Relaxed surfaces of CoTa3In2Ba6O18 (R-3m)

Miller indices refer to the conventional cell with roughly a = 5.8 Å, c = 43.1 Å. A slab's termination, or an adsorbate's site, needn't be the most stable one. Unless it was free, the lattice is the bulk crystal's, which may come from another functional.

A (10-14) slab (18 Ba, 3 Co, 6 In, 54 O and 9 Ta atoms), relaxed in r2SCAN+rVV10 with the first 34 atoms held:
90
Lattice="5.852 0 0 0 15.8861 0 0 0 29.1701" pbc="T T F"
O 0 13.348 12.097
Ba 2.926 13.493 12.088
Ba 0 0.597 12.55
O 1.604 2.909 12.487
O 4.248 2.909 12.487
Ta 2.926 4.44 12.611
O 2.926 0.429 12.809
O 1.51 5.737 12.904
O 4.342 5.737 12.904
In 0 7.228 13.167
O 1.522 8.718 13.437
O 4.33 8.718 13.437
Co 2.926 2.156 13.684
Ta 2.926 10.099 13.684
O 1.522 11.48 13.931
O 4.33 11.48 13.931
In 0 12.97 14.201
O 1.51 14.461 14.464
O 4.342 14.461 14.464
O 2.926 3.883 14.559
Ba 0 3.714 14.818
Ta 2.926 15.758 14.757
O 1.604 1.403 14.881
O 4.248 1.403 14.881
Ba 2.926 6.704 15.279
O 0 6.849 15.271
O 2.926 9.752 15.638
Ba 0 9.778 15.701
O 0 12.601 16.316
Ba 2.926 12.575 16.253
O 2.926 15.504 16.683
Ba 0 15.649 16.675
O 1.322 5.064 17.073
O 4.53 5.064 17.073
O 1.301 0.874 8.004
O 4.551 0.874 8.004
Ba 2.926 14.654 8.134
Ta 0 2.362 8.233
O 1.412 3.666 8.305
O 4.44 3.666 8.305
O 0 14.27 8.274
In 2.926 5.12 8.582
O 1.393 6.596 8.869
O 4.459 6.596 8.869
Co 0 0.046 9.145
Ta 0 7.905 9.236
O 1.379 9.307 9.356
O 4.473 9.307 9.356
In 2.926 10.738 9.637
O 1.48 12.306 9.862
O 4.372 12.306 9.862
O 0 1.881 10.058
Ta 0 13.535 10.092
Ba 2.926 1.674 10.238
O 1.318 15.135 10.309
O 4.534 15.135 10.309
Ba 0 4.65 10.667
O 2.926 4.71 10.683
O 0 7.575 11.069
Ba 2.926 7.632 11.071
O 2.926 10.417 11.726
Ba 0 10.482 11.652
Ba 2.926 2.656 17.111
Ta 0 6.594 17.202
O 0 2.63 17.392
O 1.417 7.89 17.48
O 4.435 7.89 17.48
In 2.926 9.359 17.817
O 1.394 10.871 17.997
O 4.458 10.871 17.997
Co 0 4.314 18.289
Ta 0 12.256 18.284
O 1.41 13.616 18.546
O 4.442 13.616 18.546
In 2.926 15.116 18.811
O 1.401 0.74 18.963
O 4.451 0.74 18.963
O 0 6.101 19.142
Ba 2.926 5.787 19.18
Ta 0 2.061 19.407
O 1.361 3.53 19.46
O 4.491 3.53 19.46
Ba 0 9.06 19.685
O 2.926 9.174 19.926
O 0 11.842 20.217
Ba 2.926 11.819 20.168
Ba 0 14.753 20.691
O 2.926 14.953 20.93
Ba 2.926 1.666 21.074
O 0 1.519 21.237

A (10-14) slab (18 Ba, 3 Co, 6 In, 54 O and 9 Ta atoms), relaxed in r2SCAN+rVV10:
90
Lattice="5.852 0 0 0 15.8861 0 0 0 29.008" pbc="T T F"
Ba 0 2.039 8.011
O 2.926 2.117 7.996
O 0 4.565 8.294
Ba 2.926 4.699 8.54
O 1.633 10.225 8.789
O 4.219 10.225 8.789
Ba 0 8.045 8.964
O 2.926 7.69 9.08
Ta 2.926 11.722 9.052
O 1.518 13.025 9.123
O 4.334 13.025 9.123
In 0 14.442 9.418
O 1.439 0.138 9.522
O 4.413 0.138 9.522
Ta 2.926 1.414 9.772
Co 2.926 9.408 9.923
O 1.538 2.829 10.246
O 4.314 2.829 10.246
In 0 4.368 10.392
O 1.52 5.845 10.724
O 4.332 5.845 10.724
O 2.926 11.21 10.86
Ta 2.926 7.14 11.031
O 1.59 8.671 11.13
O 4.262 8.671 11.13
Ba 0 11.048 11.072
O 0 14.134 11.506
Ba 2.926 14.119 11.493
O 2.926 0.973 11.801
Ba 0 1.186 11.895
Ba 2.926 3.906 12.463
O 0 4.044 12.56
O 2.926 6.888 12.955
Ba 0 6.957 12.958
O 1.32 12.327 13.303
O 4.532 12.327 13.303
Ba 2.926 9.989 13.433
Ta 0 13.862 13.445
O 0 9.853 13.63
O 1.419 15.143 13.742
O 4.433 15.143 13.742
In 2.926 0.771 13.942
O 1.402 2.254 14.21
O 4.45 2.254 14.21
Ta 0 3.632 14.504
Co 0 11.575 14.504
O 1.402 5.009 14.798
O 4.45 5.009 14.798
In 2.926 6.493 15.066
O 1.419 8.006 15.266
O 4.433 8.006 15.266
O 0 13.296 15.378
Ta 0 9.288 15.563
Ba 2.926 13.16 15.575
O 1.32 10.822 15.705
O 4.532 10.822 15.705
Ba 0 0.306 16.05
O 2.926 0.375 16.053
O 0 3.219 16.448
Ba 2.926 3.357 16.545
Ba 0 6.077 17.113
O 2.926 6.29 17.207
O 0 9.015 17.503
Ba 2.926 9.03 17.515
Ba 0 12.101 17.936
O 1.59 14.478 17.878
O 4.262 14.478 17.878
Ta 2.926 0.123 17.977
O 2.926 11.939 18.148
O 1.52 1.418 18.284
O 4.332 1.418 18.284
In 0 2.895 18.616
O 1.538 4.434 18.762
O 4.314 4.434 18.762
Co 2.926 13.741 19.085
Ta 2.926 5.849 19.236
O 1.439 7.125 19.486
O 4.413 7.125 19.486
In 0 8.707 19.59
O 1.518 10.125 19.885
O 4.334 10.125 19.885
O 2.926 15.459 19.928
Ta 2.926 11.427 19.956
Ba 0 15.104 20.044
O 1.633 12.924 20.219
O 4.219 12.924 20.219
Ba 2.926 2.564 20.468
O 0 2.698 20.714
O 2.926 5.146 21.012
Ba 0 5.224 20.997

A (01-12) slab (18 Ba, 3 Co, 6 In, 54 O and 9 Ta atoms), relaxed in r2SCAN+rVV10:
90
Lattice="5.852 0 0 0 14.7689 0 0 0 31.1572" pbc="T T F"
In 0 9.233 7.906
O 1.451 10.379 8.84
O 4.401 10.379 8.84
O 2.926 12.83 8.972
Ba 0 13.046 9.084
Ba 2.926 7.366 9.364
O 0 7.798 9.386
O 1.394 5.293 9.677
O 4.458 5.293 9.677
Ba 0 2.937 9.822
O 2.926 2.631 9.902
Ta 2.926 11.059 9.868
O 1.579 0.048 10.315
O 4.273 0.048 10.315
Ta 0 6.162 10.597
Co 2.926 13.511 10.722
Ta 2.926 1.291 11.144
O 1.621 12.15 11.072
O 4.231 12.15 11.072
O 2.926 9.632 11.186
Ba 0 9.754 11.466
O 1.401 7.162 11.725
O 4.451 7.162 11.725
Ba 2.926 4.67 11.935
O 0 4.685 11.962
O 1.513 2.047 12.3
O 4.339 2.047 12.3
O 2.926 14.25 12.442
Ba 0 14.205 12.588
In 2.926 8.143 12.804
In 0 3.109 13.406
Ba 2.926 11.89 13.704
O 0 11.691 13.829
O 1.43 9.234 13.892
O 4.422 9.234 13.892
Ba 0 6.528 14.151
O 2.926 6.597 14.311
O 1.52 4.148 14.513
O 4.332 4.148 14.513
Ba 2.926 1.456 14.702
O 0 1.539 14.876
Ta 0 9.988 14.945
O 1.308 13.776 15.136
O 4.544 13.776 15.136
Ta 2.926 5.066 15.579
Co 0 12.45 15.579
O 1.308 11.124 16.021
O 4.544 11.124 16.021
Ta 0 0.144 16.213
O 0 8.592 16.282
Ba 2.926 8.676 16.455
O 1.52 5.983 16.644
O 4.332 5.983 16.644
O 2.926 3.534 16.847
Ba 0 3.603 17.006
O 1.43 0.897 17.265
O 4.422 0.897 17.265
O 0 13.209 17.329
Ba 2.926 13.01 17.454
In 0 7.022 17.751
In 2.926 1.988 18.353
Ba 0 10.695 18.569
O 2.926 10.65 18.715
O 1.513 8.084 18.857
O 4.339 8.084 18.857
O 0 5.446 19.195
Ba 2.926 5.461 19.222
O 1.401 2.97 19.433
O 4.451 2.97 19.433
Ba 0 0.377 19.691
O 2.926 0.499 19.971
Ta 2.926 8.84 20.013
O 1.621 12.75 20.085
O 4.231 12.75 20.085
Co 2.926 11.389 20.435
Ta 0 3.969 20.561
O 1.579 10.084 20.842
O 4.273 10.084 20.842
Ba 0 7.195 21.335
O 2.926 7.5 21.255
Ta 2.926 13.841 21.289
O 1.394 4.839 21.481
O 4.458 4.839 21.481
O 0 2.333 21.772
Ba 2.926 2.766 21.793
Ba 0 11.854 22.073
O 2.926 12.07 22.185
O 1.451 14.522 22.317
O 4.401 14.522 22.317
In 0 0.898 23.252

A (10-17) slab (18 Ba, 3 Co, 6 In, 54 O and 9 Ta atoms), relaxed in r2SCAN+rVV10 with the first 38 atoms held:
90
Lattice="5.852 0 0 -2.926 18.6157 0 0 0 28.0421" pbc="T T F"
Ba 0 13.114 11.811
O 0 16.026 11.814
O 2.926 12.975 11.855
Ba 2.926 10.031 12.16
O 0 10.071 12.214
Co 0 17.915 12.237
O 2.926 7.143 12.259
Ba 0 7.184 12.314
O 0 4.239 12.619
O 2.926 1.189 12.659
Ba 2.926 4.101 12.662
Ba 0 1.089 12.952
O -1.322 17.48 13.583
O 1.322 17.48 13.583
Ta 0 15.966 13.84
O -1.416 14.637 13.875
O 1.416 14.637 13.875
In 2.926 13.127 13.988
O -1.404 11.616 14.093
O 1.404 11.616 14.093
Ta 0 10.217 14.194
O 1.404 8.818 14.295
O 4.448 8.818 14.295
In 2.926 7.307 14.4
Ta 0 4.468 14.548
O 1.416 5.797 14.513
O 4.436 5.797 14.513
O 1.322 2.953 14.805
O 4.53 2.953 14.805
Ba 2.926 0.729 15.436
O 0 0.629 15.728
Ba 2.926 16.333 15.725
O 0 16.195 15.769
Ba 0 13.25 16.074
O 2.926 13.29 16.128
Co 0 2.519 16.151
O 0 10.363 16.173
Ba 2.926 10.403 16.228
O 2.926 13.062 8.028
Co 2.926 14.83 8.627
O 2.926 0.74 8.738
O 2.926 16.625 8.724
Ba 0 0.468 8.939
Ba 0 16.456 9.249
Ta 2.926 12.593 9.838
O -1.642 14.359 9.8
O 1.642 14.359 9.8
In 0 9.855 10.081
O -1.488 11.35 10.067
O 1.488 11.35 10.067
O 1.529 8.332 10.197
O 4.323 8.332 10.197
O 1.545 5.585 10.432
O 4.308 5.585 10.432
Ta 2.926 6.982 10.41
Ta 2.926 1.309 10.507
O 1.442 2.566 10.535
O 4.41 2.566 10.535
In 0 4.136 10.486
O -1.32 18.362 10.937
O 1.32 18.362 10.937
Ba 2.926 16.022 11.611
O 2.926 7.405 16.512
O 0 4.42 16.568
Ba 2.926 4.354 16.644
Ba 0 7.389 16.604
O 1.327 2.152 17.553
O 4.525 2.152 17.553
Ta 0 0.633 17.815
O -1.507 17.899 17.79
O 1.507 17.899 17.79
In 0 16.325 17.863
O -1.523 14.82 17.99
O 1.523 14.82 17.99
Ta 2.926 13.346 18.174
In 0 10.395 18.273
O -1.438 12.042 18.298
O 1.438 12.042 18.298
Ta 2.926 7.523 18.366
O 1.526 8.933 18.424
O 4.326 8.933 18.424
O 1.6 6.144 18.629
O 4.252 6.144 18.629
Ba 0 4.292 19.071
Ba 2.926 0.532 19.59
O 0 0.729 19.735
Ba 2.926 16.385 19.782
Ba 0 13.731 19.961
O 0 16.572 20.003
O 2.926 13.79 20.055

A (2 0 -2 11) slab (30 Ba, 5 Co, 10 In, 90 O and 15 Ta atoms), relaxed in r2SCAN+rVV10 with the first 60 atoms held:
150
Lattice="5.852 0 0 -2.926 34.2365 0 0 0 26.3185" pbc="T T F"
Co 2.926 18.494 11.398
O 2.926 20.322 12.034
O 1.604 3.337 12.239
O 4.248 3.337 12.239
Ta 2.926 4.87 12.157
O 1.51 6.195 12.274
O 4.342 6.195 12.274
In 0 7.708 12.334
Ba 0 20.19 12.313
O 0 23.357 12.342
O 2.926 26.284 12.317
O 1.522 9.221 12.403
O 4.33 9.221 12.403
Ba 2.926 23.215 12.37
Ba 0 26.318 12.376
Ta 2.926 10.622 12.462
O 1.522 12.024 12.522
O 4.33 12.024 12.522
Ba 2.926 29.163 12.548
Ba 0 1.055 12.611
In 0 13.537 12.59
O 0 29.197 12.607
O 2.926 32.124 12.582
Ba 0 32.266 12.554
O 1.51 15.049 12.65
O 4.342 15.049 12.65
O 1.604 17.908 12.685
O 4.248 17.908 12.685
Ta 2.926 16.374 12.768
O 2.926 0.922 12.89
Co 2.926 2.751 13.526
O 2.926 4.579 14.162
Ta 0 23.364 14.285
Ba 0 4.447 14.441
O 2.926 10.541 14.445
O -1.322 21.83 14.367
O 1.322 21.83 14.367
O -1.416 24.689 14.402
O 1.416 24.689 14.402
Ba 2.926 7.472 14.498
O 0 7.614 14.47
Ba 0 10.575 14.504
In 2.926 26.201 14.462
O -1.404 27.714 14.531
O 1.404 27.714 14.531
Ta 0 29.116 14.59
O -1.404 30.518 14.65
O 1.404 30.518 14.65
Ba 2.926 13.421 14.676
O 0 13.454 14.735
O 2.926 16.381 14.71
Ba 0 16.523 14.683
Ba 2.926 19.548 14.739
In 2.926 32.03 14.718
O 1.604 2.165 14.813
O 4.248 2.165 14.813
O -1.416 33.543 14.779
O 1.416 33.543 14.779
Ta 2.926 0.631 14.896
O 0 19.416 15.019
O 1.287 0.693 8.01
O 4.565 0.693 8.01
O 1.418 3.517 7.975
O 4.434 3.517 7.975
O 2.926 20.732 8.045
Ta 0 2.233 8.066
In 2.926 5.027 8.078
O 0 23.325 8.057
O 1.39 6.523 8.151
O 4.462 6.523 8.151
Ba 0 20.821 8.195
Ta 0 7.885 8.335
O 1.386 9.29 8.27
O 4.466 9.29 8.27
In 2.926 10.818 8.323
Ba 2.926 17.021 8.277
Ba 2.926 23.632 8.269
O 2.926 26.462 8.347
O 0 29.15 8.29
O 1.41 12.371 8.388
O 4.442 12.371 8.388
Ba 0 26.576 8.388
Ba 0 32.831 8.45
O 1.319 15.168 8.534
O 4.533 15.168 8.534
Ba 2.926 29.372 8.508
Ta 0 13.744 8.607
O 2.926 32.434 8.629
Co 0 0.022 9.233
O 0 1.942 9.927
Ta 2.926 20.571 9.956
O -1.602 19.023 10.055
O 1.602 19.023 10.055
Ba 2.926 1.828 10.169
Ba 0 4.84 10.219
O 2.926 4.862 10.2
O 0 7.799 10.195
Ba 2.926 7.865 10.199
O -1.509 21.894 10.172
O 1.509 21.894 10.172
In 0 23.463 10.194
O -1.531 24.945 10.245
O 1.531 24.945 10.245
Ba 0 10.72 10.333
Ta 2.926 26.369 10.33
Ba 2.926 13.658 10.357
O -1.528 27.755 10.408
O 1.528 27.755 10.408
In 0 29.318 10.403
O 2.926 10.735 10.459
O 0 13.644 10.47
O -1.532 30.799 10.496
O 1.532 30.799 10.496
O -1.59 33.669 10.532
O 1.59 33.669 10.532
Ta 2.926 32.146 10.638
Ba 0 16.695 10.67
O 2.926 16.656 10.771
Co 0 21.273 15.693
O 0 23.102 16.278
O 1.282 5.961 16.355
O 4.57 5.961 16.355
O 1.441 8.998 16.447
O 4.412 8.998 16.447
Ba 0 26.174 16.443
Ta 0 7.741 16.513
Ba 2.926 22.87 16.457
In 2.926 10.507 16.585
O 1.395 12.033 16.649
O 4.457 12.033 16.649
Ta 0 13.409 16.591
O 2.926 26.157 16.591
O 0 29.008 16.557
Ba 2.926 29.065 16.554
Ba 0 1.01 16.705
Ba 2.926 3.867 16.701
O 1.385 14.798 16.735
O 4.467 14.798 16.735
Ba 0 31.913 16.691
O 2.926 0.655 16.816
In 2.926 16.268 16.848
O 2.926 31.787 16.833
O -1.417 17.793 16.905
O 1.417 17.793 16.905
Ta 0 19.091 16.88
O -1.291 20.622 16.916
O 1.291 20.622 16.916
O 0 3.558 17.201
Co 0 5.348 17.469
O 0 7.041 18.253
